Relaxed point defects in In2TeCdAs2 (P3m1)

Each is one defect in a periodic cell, named by the atoms that it adds and removes. Nearby atoms may have rearranged, and its site needn't be the most stable one. Unless it was free, the lattice is the bulk crystal's, which may come from another functional.

One interstitial As atom (As19Cd9In18Te9, charge -1), loosely relaxed in r2SCAN+rVV10:
55
Lattice="-13.1107 0 0 -6.5554 -11.3542 0 -6.5554 3.7847 10.9183" pbc="T T T"
In -13.03 -7.535 0.032
In -6.543 -3.798 0.004
In -4.411 -0.001 0
In -8.63 -7.584 0.053
In -10.838 -3.729 0.089
In -8.565 0.019 0.06
In -17.289 -7.47 0.254
As -17.244 -10.076 0.625
Te -13.139 -7.614 2.835
Te -15.364 -3.702 2.782
Te -6.579 -3.726 2.838
Te -4.351 -0.097 2.823
Te -13.149 -0.018 2.84
Te -8.717 -7.591 2.871
Te -10.914 -3.755 2.891
Te -8.632 -0.024 2.988
Te -17.492 -7.315 3.124
Cd -10.927 -8.924 3.949
Cd -13.207 -5.029 3.874
Cd -8.707 -5.064 4.048
Cd -19.616 -8.874 4.061
Cd -15.362 -8.83 4.105
Cd -10.925 -1.21 4.071
Cd -17.514 -4.793 4.24
Cd -6.487 -1.278 4.198
Cd -15.241 -1.242 4.163
As -13.114 -5.071 6.447
As -10.867 -8.986 6.545
As -8.682 -5.095 6.638
As -19.617 -8.861 6.66
As -15.249 -8.82 6.703
As -15.231 -1.327 6.75
As -10.9 -1.287 6.668
As -17.427 -4.982 6.792
As -6.517 -1.306 6.767
In -10.888 -6.456 7.215
In -19.601 -6.332 7.44
In -15.222 -6.284 7.504
In -13.029 -2.638 7.518
In -8.74 -2.578 7.469
In -15.228 1.209 7.478
In -10.873 1.239 7.481
In -6.523 1.241 7.478
In -17.435 -2.49 7.623
As -11.967 -5.695 9.396
As -19.608 -6.253 10.099
As -21.757 -2.478 10.128
As -19.586 1.255 10.138
As -15.243 1.313 10.133
As -10.915 1.27 10.123
As -15.381 -6.314 10.173
As -12.986 -2.534 10.202
As -17.374 -2.474 10.255
In -13.151 -7.578 10.813
In -8.707 0.055 10.898

One interstitial As atom (As19Cd9In18Te9, charge -3), loosely relaxed in r2SCAN+rVV10:
55
Lattice="-13.1107 0 0 -6.5554 -11.3542 0 -6.5554 3.7847 10.9183" pbc="T T T"
In -14.472 -4.308 0.527
In -11.747 -4.292 0.469
Te -13.133 -7.461 2.748
Te -17.56 -7.526 2.753
Te -8.713 -7.491 2.757
Te -6.589 -3.697 2.752
Te -13.146 -0.089 2.799
Te -8.764 0.07 2.806
Te -4.411 0.065 2.799
Te -15.422 -3.811 3.114
Te -10.879 -3.803 3.092
Cd -19.7 -8.889 3.939
Cd -15.324 -8.715 3.948
Cd -10.929 -8.723 3.932
Cd -17.696 -5.088 4.124
Cd -8.604 -5.048 4.139
Cd -15.371 -1.196 4.101
Cd -10.907 -1.194 4.098
Cd -6.583 -1.231 4.058
Cd -13.142 -5.016 4.234
As -19.711 -8.775 6.535
As -15.293 -8.757 6.518
As -10.996 -8.771 6.5
As -17.546 -5.007 6.703
As -8.784 -4.991 6.716
As -15.335 -1.163 6.687
As -10.958 -1.153 6.686
As -6.591 -1.205 6.659
As -13.151 -5.01 6.801
In -19.724 -6.292 7.472
In -15.36 -6.306 7.511
In -10.958 -6.326 7.518
In -17.514 -2.456 7.493
In -13.143 -2.45 7.504
In -8.78 -2.441 7.508
In -15.353 1.406 7.466
In -10.951 1.42 7.457
In -6.592 1.281 7.611
As -8.205 1.509 9.889
As -18.148 1.554 9.868
As -19.74 -6.422 10.11
As -21.9 -2.63 10.144
As -17.498 -2.649 10.133
As -13.129 -2.332 10.147
As -15.584 1.273 10.104
As -10.744 1.317 10.092
As -24.188 -6.284 10.171
As -15.29 -6.245 10.164
In -13.151 0.342 10.726
In -19.71 -3.934 10.82
In -11.035 -3.769 10.823
In -15.236 -3.737 10.835
In -21.984 -7.584 10.865
In -17.492 -7.549 10.853
In -19.772 3.507 10.865

One interstitial As atom (As19Cd9In18Te9, charge +2, atomic moments summing to 0.5 μB), loosely relaxed in r2SCAN+rVV10:
55
Lattice="-13.1107 0 0 -6.5554 -11.3542 0 -6.5554 3.7847 10.9183" pbc="T T T"
In -15.29 -11.327 0.015
In -10.891 -11.328 0.015
In -17.441 -7.581 0.006
In -13.09 -7.551 -0.001
In -8.737 -7.581 0.007
In -15.254 -3.778 0.009
In -10.928 -3.774 0.013
Te -13.095 -7.56 2.806
Te -8.737 -7.551 2.814
Te -17.456 -7.546 2.814
Te -15.271 -3.79 2.822
Te -10.912 -3.789 2.825
Te -6.535 -3.757 2.793
Te -13.086 -0.004 2.761
Te -8.713 0.033 2.822
Te -4.342 0.031 2.821
Cd -19.651 -8.803 3.967
Cd -15.279 -8.808 4.001
Cd -10.914 -8.813 4
Cd -13.09 -5.057 4.014
Cd -17.482 -5.027 3.99
Cd -8.696 -5.029 3.982
Cd -15.305 -1.28 3.999
Cd -10.859 -1.278 3.998
Cd -6.525 -1.252 3.979
As -13.088 -0.003 6.032
As -19.655 -8.824 6.641
As -15.23 -8.793 6.586
As -10.959 -8.793 6.584
As -17.449 -5.054 6.582
As -13.094 -5.102 6.602
As -8.742 -5.059 6.577
As -6.532 -1.211 6.574
As -15.28 -1.239 6.671
As -10.899 -1.248 6.671
In -15.285 -6.305 7.465
In -10.908 -6.307 7.464
In -19.652 -6.168 7.506
In -17.599 -2.582 7.476
In -8.574 -2.591 7.467
In -6.539 1.286 7.466
In -13.091 -2.683 7.572
In -15.417 1.36 7.569
In -10.773 1.355 7.567
As -24.014 -6.298 10.1
As -19.646 -6.302 10.139
As -15.279 -6.297 10.101
As -21.833 -2.509 10.106
As -17.456 -2.505 10.114
As -19.646 1.269 10.103
As -13.089 -2.529 10.182
As -15.283 1.279 10.18
As -10.899 1.278 10.179
In -13.091 -7.56 10.87
In -13.09 0.005 10.905

One interstitial As atom (As19Cd9In18Te9, charge -2, atomic moments summing to 0.5 μB), loosely relaxed in r2SCAN+rVV10:
55
Lattice="-13.1107 0 0 -6.5554 -11.3542 0 -6.5554 3.7847 10.9183" pbc="T T T"
In -14.583 -4.278 0.409
In -11.71 -4.219 0.459
Te -13.141 -7.453 2.747
Te -17.538 -7.537 2.799
Te -8.703 -7.515 2.777
Te -6.597 -3.71 2.752
Te -13.157 -0.085 2.803
Te -8.769 0.04 2.813
Te -4.427 0.059 2.81
Te -15.428 -3.804 3.04
Te -10.927 -3.824 3.097
Cd -10.943 -8.726 3.913
Cd -19.686 -8.902 3.971
Cd -15.295 -8.756 3.965
Cd -17.684 -5.068 4.124
Cd -8.617 -5.062 4.119
Cd -6.585 -1.253 4.07
Cd -15.383 -1.208 4.091
Cd -10.923 -1.204 4.095
Cd -13.204 -5.016 4.234
As -15.283 -8.771 6.549
As -10.951 -8.754 6.484
As -19.688 -8.787 6.569
As -17.541 -5.001 6.705
As -8.774 -4.983 6.698
As -15.326 -1.181 6.678
As -10.959 -1.171 6.688
As -6.584 -1.204 6.671
As -13.162 -5.019 6.797
In -19.719 -6.29 7.464
In -15.364 -6.307 7.513
In -10.951 -6.306 7.491
In -17.508 -2.455 7.49
In -13.143 -2.466 7.511
In -8.776 -2.441 7.503
In -6.522 1.302 7.544
In -15.334 1.384 7.46
In -10.938 1.385 7.484
As -8.158 1.571 9.825
As -18.174 1.644 9.887
As -19.742 -6.454 10.105
As -24.161 -6.269 10.148
As -21.873 -2.691 10.141
As -17.513 -2.613 10.141
As -15.592 1.246 10.097
As -10.721 1.288 10.13
As -15.338 -6.205 10.166
As -13.13 -2.343 10.153
In -13.149 0.321 10.734
In -19.674 -3.974 10.833
In -17.502 -7.576 10.876
In -11.044 -3.765 10.885
In -15.255 -3.703 10.87
In -6.688 3.637 10.882
In -15.429 3.748 10.88

One interstitial In atom (As18Cd9In19Te9, charge +3), relaxed in r2SCAN+rVV10:
55
Lattice="-13.1107 0 0 -6.5554 -11.3542 0 -6.5554 3.7847 10.9183" pbc="T T T"
In -15.267 -11.332 0.023
In -10.894 -11.336 0.016
In -17.45 -7.563 0.025
In -8.715 -7.568 0.022
In -15.269 -3.774 0.018
In -10.907 -3.775 0.019
In -6.539 -3.772 0.018
Te -13.118 -7.556 2.775
Te -17.447 -7.527 2.831
Te -8.792 -7.533 2.824
Te -15.272 -3.8 2.829
Te -10.941 -3.812 2.83
Te -6.555 -3.74 2.815
Te -13.104 0.009 2.772
Te -8.696 0.084 2.831
Te -4.396 0.076 2.821
Cd -19.679 -8.7 3.935
Cd -13.111 -5.076 4.032
Cd -17.498 -5.004 3.988
Cd -8.712 -5.017 3.996
Cd -15.429 -1.304 3.968
Cd -10.764 -1.321 3.969
Cd -6.542 -1.244 4.01
Cd -15.281 -8.773 4.057
Cd -10.96 -8.786 4.051
In -13.064 -0.04 5.648
As -19.651 -8.886 6.638
As -15.231 -8.801 6.636
As -10.954 -8.799 6.632
As -17.409 -5.072 6.579
As -13.083 -5.088 6.616
As -8.744 -5.078 6.585
As -6.519 -1.24 6.598
As -15.253 -1.226 6.67
As -10.898 -1.246 6.683
In -15.251 -6.311 7.494
In -10.911 -6.309 7.49
In -19.628 -6.163 7.457
In -17.57 -2.612 7.482
In -8.576 -2.615 7.478
In -6.535 1.255 7.474
In -13.08 -2.667 7.594
In -15.406 1.345 7.584
In -10.774 1.335 7.59
As -23.99 -6.283 10.133
As -19.634 -6.322 10.091
As -15.278 -6.29 10.137
As -21.84 -2.504 10.109
As -17.434 -2.505 10.111
As -19.643 1.24 10.119
As -13.084 -2.514 10.198
As -15.278 1.282 10.194
As -10.903 1.276 10.198
In -13.074 -7.575 10.746
In -19.638 -3.778 10.882

Te in place of one In atom (As18Cd9In17Te10, charge +1), relaxed in r2SCAN+rVV10:
54
Lattice="-13.1107 0 0 -6.5554 -11.3542 0 -6.5554 3.7847 10.9183" pbc="T T T"
In -19.666 -11.348 0.013
In -17.482 -7.589 0.02
In -13.099 -7.571 0.015
In -8.76 -7.567 0.007
In -15.234 -3.825 0.028
In -6.621 -3.828 0.023
In -8.745 0 0.012
In -10.93 -3.786 0.05
Te -17.483 -7.567 2.842
Te -13.085 -7.554 2.825
Te -8.76 -7.55 2.814
Te -15.299 -3.789 2.841
Te -6.555 -3.785 2.836
Te -13.138 0.016 2.832
Te -8.715 0.017 2.829
Te -4.37 -0.025 2.796
Te -10.924 -3.755 2.867
Cd -10.916 -8.866 4.01
Cd -19.69 -8.817 4.017
Cd -15.273 -8.814 4.011
Cd -15.304 -1.275 4.047
Cd -6.545 -1.272 4.043
Cd -10.924 -1.203 3.998
Cd -8.739 -5.05 4.052
Cd -17.484 -5.049 4.056
Cd -13.107 -5.047 4.051
As -19.878 -8.78 6.608
As -15.095 -8.801 6.611
As -10.927 -8.814 6.597
As -17.486 -5.061 6.648
As -13.086 -5.028 6.641
As -8.771 -5.022 6.641
As -15.314 -1.265 6.636
As -10.912 -1.334 6.623
As -6.525 -1.271 6.633
In -19.697 -6.269 7.455
In -15.278 -6.275 7.456
In -10.927 -6.317 7.463
In -17.474 -2.544 7.471
In -13.161 -2.527 7.486
In -8.674 -2.53 7.493
In -15.39 1.232 7.483
In -6.454 1.224 7.486
Te -10.92 1.294 7.464
As -24.037 -6.317 10.12
As -19.682 -6.302 10.109
As -15.286 -6.302 10.108
As -21.852 -2.542 10.136
As -17.486 -2.508 10.124
As -13.112 -2.544 10.131
As -19.651 1.269 10.134
As -15.317 1.264 10.132
As -10.925 1.227 10.241
In -17.484 -7.522 10.9

As in place of one Cd atom (As19Cd8In18Te9, charge +3), relaxed in r2SCAN+rVV10:
54
Lattice="-13.1107 0 0 -6.5554 -11.3542 0 -6.5554 3.7847 10.9183" pbc="T T T"
Te -13.11 -7.543 2.799
Te -15.309 -3.798 2.796
Te -10.932 -3.786 2.793
Te -6.562 -3.74 2.818
Te -8.723 -0.001 2.809
Te -4.407 -0.009 2.805
Te -17.554 -7.61 2.942
Te -8.685 -7.603 2.925
Te -13.123 0.091 2.973
As -19.669 -8.834 3.977
Cd -13.116 -5.041 4.047
Cd -15.201 -8.897 4.09
Cd -11.013 -8.9 4.084
Cd -17.519 -4.959 4.087
Cd -8.724 -4.959 4.077
Cd -15.431 -1.314 4.087
Cd -10.816 -1.303 4.086
Cd -6.565 -1.253 4.128
As -19.646 -8.85 6.47
As -13.107 -5.051 6.636
As -15.252 -8.813 6.661
As -10.943 -8.818 6.657
As -17.449 -5.025 6.66
As -8.765 -5.041 6.653
As -15.29 -1.307 6.655
As -10.913 -1.32 6.656
As -6.55 -1.252 6.735
In -19.661 -6.242 7.371
In -15.359 1.208 7.382
In -10.818 1.188 7.385
In -15.281 -6.299 7.464
In -10.941 -6.306 7.463
In -17.473 -2.522 7.519
In -13.106 -2.548 7.464
In -8.725 -2.541 7.516
In -6.541 1.272 7.529
As -19.663 -6.351 10.04
As -15.266 1.283 10.05
As -10.949 1.278 10.05
As -24.021 -6.308 10.134
As -15.308 -6.303 10.133
As -13.111 -2.49 10.128
As -21.859 -2.538 10.185
As -17.475 -2.527 10.187
As -19.668 1.291 10.203
In -13.111 -7.511 10.896
In -19.664 -3.838 10.895
In -15.259 -3.788 10.883
In -10.967 -3.794 10.881
In -17.45 0.02 10.887
In -13.109 0.032 10.916
In -8.767 0.008 10.887
In -15.278 3.778 10.903
In -10.937 3.775 10.898

Cd in place of one Te atom (As18Cd10In18Te8, charge -2), loosely relaxed in r2SCAN+rVV10:
54
Lattice="-13.1107 0 0 -6.5554 -11.3542 0 -6.5554 3.7847 10.9183" pbc="T T T"
In -10.864 -11.304 0.049
In -17.416 -7.587 0.006
In -8.794 -7.579 0.007
In -15.336 -11.309 0.073
In -19.66 -10.693 0.896
Cd -13.152 -1.93 1.986
Te -17.542 -7.615 2.847
Te -13.109 -7.627 2.829
Te -6.575 -3.809 2.814
Te -15.376 -3.749 2.849
Te -8.668 -7.641 2.853
Te -10.871 -3.655 2.858
Te -9.014 -0.116 2.917
Te -4.142 -0.104 2.908
Cd -19.646 -9.468 3.701
Cd -6.577 -1.243 3.94
Cd -15.33 -8.889 4.029
Cd -10.893 -8.878 4.039
Cd -13.094 -5.045 3.961
Cd -17.535 -5.13 4.085
Cd -8.736 -5.129 4.07
Cd -14.676 -0.863 4.15
Cd -11.724 -0.667 4.19
As -19.654 -8.869 6.434
As -6.544 -1.306 6.549
As -15.291 -8.866 6.636
As -10.913 -8.859 6.642
As -13.106 -5.041 6.594
As -10.924 -1.266 6.646
As -17.477 -5.098 6.678
As -8.743 -5.098 6.667
As -15.28 -1.266 6.678
In -19.668 -6.415 7.446
In -17.482 -2.552 7.422
In -8.725 -2.55 7.409
In -15.256 -6.344 7.48
In -10.958 -6.338 7.492
In -13.093 -2.532 7.51
In -6.545 1.187 7.452
In -15.239 1.281 7.468
In -10.962 1.267 7.475
As -19.662 -6.345 10.149
As -15.231 -6.306 10.149
As -21.826 -2.501 10.087
As -17.496 -2.493 10.101
As -15.281 1.295 10.134
As -10.907 1.295 10.14
As -19.644 1.472 10.099
As -24.082 -6.324 10.155
As -13.103 -2.555 10.164
In -19.661 -3.798 10.9
In -21.771 0.031 10.863
In -17.528 0.039 10.879
In -13.097 -0.008 10.897

Cd in place of one Te atom (As18Cd10In18Te8, charge -1, atomic moments summing to 0.5 μB), loosely relaxed in r2SCAN+rVV10:
54
Lattice="-13.1107 0 0 -6.5554 -11.3542 0 -6.5554 3.7847 10.9183" pbc="T T T"
In -17.413 -7.583 0.007
In -8.808 -7.574 0.012
In -15.326 -11.32 0.076
In -10.869 -11.314 0.056
In -19.651 -10.565 0.856
Cd -13.142 -1.871 1.967
Te -17.53 -7.612 2.849
Te -13.108 -7.638 2.801
Te -15.348 -3.765 2.836
Te -6.568 -3.764 2.832
Te -8.684 -7.646 2.857
Te -10.879 -3.667 2.858
Te -9.01 -0.115 2.923
Te -4.151 -0.109 2.912
Cd -19.639 -9.461 3.661
Cd -15.313 -8.89 4.025
Cd -10.913 -8.889 4.04
Cd -13.085 -5.078 3.966
Cd -6.577 -1.205 4.005
Cd -17.549 -5.113 4.082
Cd -8.703 -5.124 4.061
Cd -14.744 -1.025 4.147
Cd -11.653 -0.85 4.177
As -19.656 -8.916 6.389
As -15.308 -8.835 6.641
As -13.104 -5.033 6.594
As -6.552 -1.237 6.62
As -10.907 -8.838 6.65
As -17.479 -5.081 6.673
As -8.737 -5.087 6.654
As -15.28 -1.268 6.69
As -10.939 -1.263 6.671
In -19.665 -6.427 7.395
In -17.495 -2.536 7.425
In -8.725 -2.541 7.402
In -15.258 -6.315 7.477
In -10.952 -6.316 7.482
In -13.103 -2.539 7.533
In -15.243 1.277 7.467
In -10.963 1.27 7.478
In -6.556 1.288 7.472
As -19.659 -6.374 10.106
As -24.059 -6.317 10.144
As -15.248 -6.298 10.144
As -21.827 -2.513 10.078
As -17.505 -2.501 10.098
As -15.277 1.289 10.13
As -10.911 1.29 10.138
As -13.108 -2.559 10.186
As -19.644 1.469 10.192
In -19.666 -3.826 10.87
In -21.787 0.009 10.854
In -17.509 0.02 10.883
In -13.096 -0.008 10.912

Cd in place of one As atom (As17Cd10In18Te9, charge -1), relaxed in r2SCAN+rVV10:
54
Lattice="-13.1107 0 0 -6.5554 -11.3542 0 -6.5554 3.7847 10.9183" pbc="T T T"
In -8.804 -7.555 0.034
In -8.611 -0.026 0.032
In -15.339 -3.723 0.38
Te -6.478 -3.757 2.646
Te -13.15 -7.651 2.798
Te -17.498 -7.56 2.83
Te -8.841 -7.478 2.842
Te -10.835 -3.78 2.809
Te -13.132 -0.035 2.799
Te -4.345 0.028 2.758
Te -8.736 0.009 2.861
Te -15.148 -3.849 3.156
Cd -19.751 -8.833 3.884
Cd -10.941 -1.272 4.044
Cd -6.509 -1.283 3.99
Cd -10.962 -8.878 4.087
Cd -15.339 -8.83 4.125
Cd -12.875 -5.198 4.063
Cd -17.526 -5.035 4.052
Cd -8.585 -4.947 4.075
Cd -15.352 -1.222 4.09
As -19.887 -8.724 6.473
As -13.068 -5.104 6.629
As -6.567 -1.272 6.6
As -10.965 -1.216 6.639
As -15.437 -8.879 6.727
As -11.044 -8.827 6.678
As -17.495 -5.055 6.651
As -8.743 -4.971 6.676
As -15.304 -1.235 6.684
In -15.285 -6.322 7.433
In -13.115 -2.572 7.399
In -11.265 1.341 7.412
In -19.694 -6.277 7.493
In -10.893 -6.307 7.499
In -17.49 -2.526 7.453
In -8.771 -2.447 7.524
In -6.659 1.227 7.505
In -15.397 1.294 7.477
As -19.562 -6.326 10.136
As -15.12 -6.206 10.087
As -13.131 -2.746 10.056
As -17.518 -2.522 10.111
As -15.273 1.238 10.13
Cd -10.89 1.23 10.121
As -23.906 -6.333 10.155
As -21.837 -2.414 10.196
As -19.696 1.213 10.176
In -13.099 -0.236 10.648
In -17.235 -7.544 10.773
In -23.966 -3.799 10.917
In -19.713 -3.811 10.871
In -17.474 0.001 10.902
In -19.558 3.764 10.885

Cd in place of one As atom (As17Cd10In18Te9, charge -3), relaxed in r2SCAN+rVV10:
54
Lattice="-13.1107 0 0 -6.5554 -11.3542 0 -6.5554 3.7847 10.9183" pbc="T T T"
In -15.282 -3.699 0.09
In -6.554 -3.645 0.067
In -4.41 -0.18 0.132
Te -13.057 -7.515 2.726
Te -8.793 -7.511 2.712
Te -10.92 -3.87 2.743
Te -17.476 -7.571 2.819
Te -13.131 -0.015 2.799
Te -8.708 -0.014 2.799
Te -15.229 -3.828 2.969
Te -6.609 -3.826 2.953
Te -4.369 0.108 2.997
Cd -19.761 -8.796 3.925
Cd -15.199 -8.804 3.942
Cd -10.917 -1.35 3.901
Cd -10.92 -8.706 4.12
Cd -17.479 -5.067 4.084
Cd -8.78 -5.081 4.148
Cd -15.306 -1.28 4.086
Cd -6.529 -1.288 4.085
Cd -13.05 -5.08 4.157
As -15.289 -8.856 6.515
As -19.685 -8.841 6.502
As -10.924 -1.326 6.477
As -10.934 -8.775 6.701
As -17.483 -5.088 6.676
As -13.121 -5.053 6.739
As -8.751 -5.056 6.73
As -15.28 -1.252 6.678
As -6.568 -1.262 6.675
In -17.477 -2.541 7.444
In -10.943 1.201 7.41
In -19.671 -6.382 7.484
In -15.305 -6.397 7.497
In -13.07 -2.498 7.505
In -8.779 -2.504 7.497
In -15.281 1.297 7.451
In -6.579 1.281 7.459
In -10.936 -6.279 7.572
Cd -10.894 1.177 10.035
As -19.644 -6.351 10.141
As -17.456 -2.579 10.082
As -19.604 1.247 10.119
As -15.349 1.292 10.109
As -15.36 -6.383 10.155
As -24.064 -6.229 10.21
As -21.811 -2.468 10.151
As -13.121 -2.429 10.16
In -15.22 -3.855 10.767
In -19.685 -3.834 10.788
In -17.462 -0.044 10.82
In -13.131 -7.579 10.879
In -21.873 -7.538 10.883
In -10.921 -3.671 10.904

Cd in place of one As atom (As17Cd10In18Te9, charge -2, atomic moments summing to 0.5 μB), relaxed in r2SCAN+rVV10:
54
Lattice="-13.1107 0 0 -6.5554 -11.3542 0 -6.5554 3.7847 10.9183" pbc="T T T"
In -4.23 -0.052 -0.001
In -8.665 -0.003 0.002
In -15.331 -3.718 0.267
Te -17.487 -7.563 2.822
Te -13.1 -7.594 2.756
Te -8.816 -7.49 2.784
Te -10.855 -3.827 2.769
Te -6.522 -3.785 2.791
Te -13.138 -0.025 2.794
Te -8.728 0.004 2.831
Te -4.357 0.075 2.887
Te -15.161 -3.847 3.081
Cd -19.751 -8.818 3.899
Cd -15.267 -8.808 4.04
Cd -10.936 -1.314 3.961
Cd -6.527 -1.28 4.037
Cd -10.939 -8.792 4.117
Cd -12.923 -5.158 4.107
Cd -17.487 -5.052 4.072
Cd -8.651 -5.004 4.115
Cd -15.331 -1.253 4.092
As -19.791 -8.788 6.483
As -10.951 -1.274 6.542
As -15.378 -8.869 6.623
As -6.573 -1.267 6.637
As -11.001 -8.801 6.7
As -17.491 -5.071 6.665
As -13.091 -5.084 6.679
As -8.741 -5.01 6.705
As -15.297 -1.244 6.683
In -17.489 -2.533 7.447
In -13.096 -2.543 7.438
In -11.126 1.261 7.427
In -15.294 -6.357 7.459
In -19.682 -6.337 7.487
In -10.909 -6.291 7.533
In -8.784 -2.469 7.508
In -15.348 1.298 7.457
In -6.637 1.255 7.485
As -19.588 -6.339 10.137
As -15.218 -6.274 10.115
As -13.133 -2.607 10.094
As -17.506 -2.543 10.094
Cd -10.897 1.224 10.091
As -15.313 1.262 10.115
As -23.967 -6.287 10.18
As -21.84 -2.436 10.172
As -19.675 1.231 10.152
In -19.72 -3.825 10.822
In -13.111 -0.086 10.799
In -26.165 -7.577 10.878
In -15.315 -3.796 10.873
In -10.895 -3.746 10.91
In -17.482 -0.014 10.856

Cd in place of one In atom (As18Cd10In17Te9, charge -1), relaxed in r2SCAN+rVV10:
54
Lattice="-13.1107 0 0 -6.5554 -11.3542 0 -6.5554 3.7847 10.9183" pbc="T T T"
In -13.118 -7.556 0.011
Cd -13.117 0.01 0.034
Te -17.49 -7.571 2.827
Te -13.11 -7.562 2.84
Te -8.729 -7.569 2.829
Te -15.298 -3.77 2.827
Te -10.926 -3.77 2.828
Te -6.557 -3.78 2.82
Te -8.751 0 2.827
Te -4.37 0.001 2.826
Te -13.115 0.004 2.864
Cd -17.478 -5.052 4.035
Cd -8.745 -5.05 4.036
Cd -6.559 -1.263 4.04
Cd -19.661 -8.864 4.075
Cd -15.302 -8.838 4.053
Cd -10.912 -8.837 4.051
Cd -13.111 -5.036 4.055
Cd -15.28 -1.251 4.067
Cd -10.952 -1.25 4.069
As -15.289 -8.827 6.648
As -10.931 -8.828 6.646
As -17.484 -5.043 6.629
As -8.742 -5.043 6.63
As -6.557 -1.263 6.632
As -19.666 -8.823 6.668
As -13.112 -5.056 6.651
As -15.303 -1.265 6.663
As -10.923 -1.264 6.665
In -19.668 -6.295 7.46
In -15.31 -6.304 7.492
In -10.916 -6.306 7.492
In -17.491 -2.529 7.467
In -13.113 -2.534 7.47
In -8.734 -2.528 7.468
In -6.555 1.248 7.491
In -15.303 1.264 7.471
In -10.919 1.264 7.473
As -24.047 -6.314 10.13
As -19.671 -6.29 10.123
As -15.294 -6.307 10.13
As -21.857 -2.511 10.129
As -17.487 -2.512 10.129
As -13.115 -2.531 10.132
As -19.663 1.289 10.13
As -15.3 1.271 10.133
As -10.918 1.275 10.135
In -21.867 -7.54 10.91
In -17.473 -7.536 10.909
In -24.027 -3.812 10.909
In -15.317 -3.807 10.912
In -21.816 0.015 10.909
In -17.511 0.013 10.91
In -13.108 0 10.912

In in place of one Te atom (As18Cd9In19Te8, charge +3), relaxed in r2SCAN+rVV10:
54
Lattice="-13.1107 0 0 -6.5554 -11.3542 0 -6.5554 3.7847 10.9183" pbc="T T T"
In -13.108 -7.581 0.019
In -6.556 -3.783 0.013
In -13.111 -1.583 2.298
Te -17.466 -7.608 2.815
Te -13.112 -7.592 2.828
Te -8.766 -7.62 2.816
Te -15.288 -3.811 2.809
Te -10.94 -3.812 2.81
Te -6.566 -3.704 2.827
Te -8.782 0.07 2.808
Te -4.333 0.067 2.805
Cd -6.554 -1.175 4.043
Cd -15.273 -8.801 4.113
Cd -10.959 -8.809 4.121
Cd -17.603 -5.099 4.07
Cd -13.113 -5.132 4.09
Cd -8.629 -5.113 4.07
Cd -19.668 -8.535 4.183
Cd -15.627 -1.393 4.221
Cd -10.582 -1.404 4.228
As -17.5 -5.045 6.645
As -8.722 -5.046 6.646
As -6.557 -1.267 6.643
As -19.667 -8.853 6.705
As -15.288 -8.823 6.688
As -10.934 -8.825 6.695
As -13.111 -5.066 6.66
As -15.281 -1.268 6.728
As -10.941 -1.269 6.732
In -15.319 -6.291 7.427
In -10.905 -6.292 7.43
In -6.558 1.244 7.43
In -19.667 -6.314 7.496
In -13.112 -2.573 7.469
In -17.497 -2.536 7.464
In -8.727 -2.538 7.469
In -15.314 1.268 7.457
In -10.906 1.269 7.455
As -23.977 -6.261 10.114
As -19.659 -6.309 10.141
As -15.342 -6.265 10.107
As -21.84 -2.55 10.123
As -17.488 -2.548 10.12
As -13.111 -2.501 10.116
As -15.274 1.264 10.107
As -10.947 1.259 10.105
As -19.666 1.246 10.19
In -13.103 -7.483 10.507
In -15.276 -3.746 10.911
In -10.947 -3.742 10.913
In -17.416 -0.033 10.861
In -8.806 -0.036 10.864
In -15.273 3.76 10.903
In -10.933 3.756 10.899

In in place of one Te atom (As18Cd9In19Te8, charge -3), loosely relaxed in r2SCAN+rVV10:
54
Lattice="-13.1107 0 0 -6.5554 -11.3542 0 -6.5554 3.7847 10.9183" pbc="T T T"
In -6.563 -3.769 0.004
In -15.224 -3.711 0.049
In -17.449 -7.559 0.071
In -13.133 -7.574 0.051
In -8.784 -7.566 0.072
In -11.019 -3.705 0.066
In -19.686 -11.109 0.276
In -13.109 -1.174 2.602
Te -6.571 -3.959 2.813
Te -8.546 0.027 2.788
Te -4.4 -0.014 2.785
Te -17.659 -7.853 2.873
Te -8.529 -7.86 2.87
Te -13.089 -7.419 2.877
Te -15.412 -3.618 2.887
Te -10.804 -3.585 2.91
Cd -19.617 -9.97 3.922
Cd -17.409 -5.275 3.908
Cd -8.831 -5.291 3.923
Cd -15.279 -8.796 3.998
Cd -10.908 -8.833 3.983
Cd -13.109 -4.802 3.972
Cd -6.472 -1.451 4.011
Cd -10.924 -0.654 4.161
Cd -15.167 -0.719 4.293
As -19.68 -8.913 6.496
As -17.509 -5.087 6.543
As -8.739 -5.1 6.549
As -15.316 -8.872 6.609
As -10.93 -8.873 6.601
As -13.124 -5.045 6.588
As -6.562 -1.339 6.61
As -10.896 -1.298 6.714
As -15.355 -1.297 6.825
In -19.674 -6.394 7.36
In -15.324 -6.326 7.4
In -10.931 -6.33 7.4
In -6.567 1.195 7.426
In -17.526 -2.609 7.532
In -8.737 -2.603 7.484
In -13.111 -2.547 7.493
In -10.973 1.245 7.494
In -15.279 1.271 7.517
As -24.053 -6.259 10.05
As -19.69 -6.281 10.047
As -15.328 -6.258 10.047
As -19.672 1.412 10.048
As -10.916 1.288 10.149
As -21.835 -2.475 10.158
As -17.526 -2.478 10.206
As -13.115 -2.531 10.155
As -15.327 1.298 10.169
In -21.884 -7.505 10.896
In -17.495 -7.515 10.885
